Relaxed point defects in LaGdO2 (R-3m)

Each is one defect in a periodic cell, named by the atoms that it adds and removes. Nearby atoms may have rearranged, and its site needn't be the most stable one. Unless it was free, the lattice is the bulk crystal's, which may come from another functional.

One O vacancy (Gd16La16O31, net moment 0.2 μB), relaxed in r2SCAN:
63
Lattice="7.0139 -6.0734 0.0008 -7.0139 -6.0734 0.0008 0 10.1239 -11.9736" pbc="T T T"
La 0 -2.024 -11.954
La -1.75 1.011 -11.969
La 1.749 1.011 -11.968
La -3.506 4.049 -11.969
La 3.507 4.048 -11.969
La 0 4.059 -11.969
La -1.754 7.089 -11.965
La 1.753 7.088 -11.968
O -1.77 -1.004 -10.219
O 1.76 -1.007 -10.208
O -3.479 2.011 -10.218
O 0.002 2.049 -10.222
O 3.483 2.013 -10.217
O -1.755 5.068 -10.203
O 1.753 5.068 -10.204
O 0.002 8.088 -10.209
Gd -3.5 -0.005 -8.971
Gd -0.007 0.035 -9.015
Gd 3.498 -0.004 -8.97
Gd -5.225 3.015 -9.028
Gd -1.749 3.042 -8.981
Gd 1.75 3.041 -8.98
Gd 5.229 3.022 -9.021
Gd -0.001 6.084 -8.97
O -3.523 -2.025 -7.758
O 3.521 -2.025 -7.759
O -5.255 1.004 -7.757
O -1.764 1.029 -7.758
O 1.758 1.025 -7.759
O 5.254 1.005 -7.758
O 0.002 4.05 -7.755
La 0.005 -4.092 -5.968
La -3.498 -4.044 -5.988
La 3.5 -4.043 -5.987
La -5.264 -1.014 -5.978
La -1.792 -0.986 -5.974
La 1.793 -0.989 -5.967
La 5.264 -1.013 -5.978
La 0 2.013 -5.99
O 0 -6.094 -4.183
O -5.263 -3.037 -4.211
O -1.756 -3.037 -4.211
O 1.755 -3.037 -4.21
O 5.261 -3.037 -4.211
O -3.527 0.011 -4.192
O 0.002 0.003 -4.216
O 3.531 0.013 -4.192
Gd 0 -8.104 -2.982
Gd -1.749 -5.058 -2.979
Gd 1.751 -5.058 -2.98
Gd -3.509 -2.024 -2.991
Gd 0 -2.021 -2.996
Gd 3.509 -2.023 -2.99
Gd -1.754 1.011 -2.996
Gd 1.756 1.011 -2.995
O 0.001 -10.132 -1.762
O -1.753 -7.088 -1.76
O 1.752 -7.09 -1.76
O -3.51 -4.046 -1.761
O 0.001 -4.036 -1.759
O 3.512 -4.047 -1.762
O -1.755 -1.012 -1.768
O 1.752 -1.012 -1.767
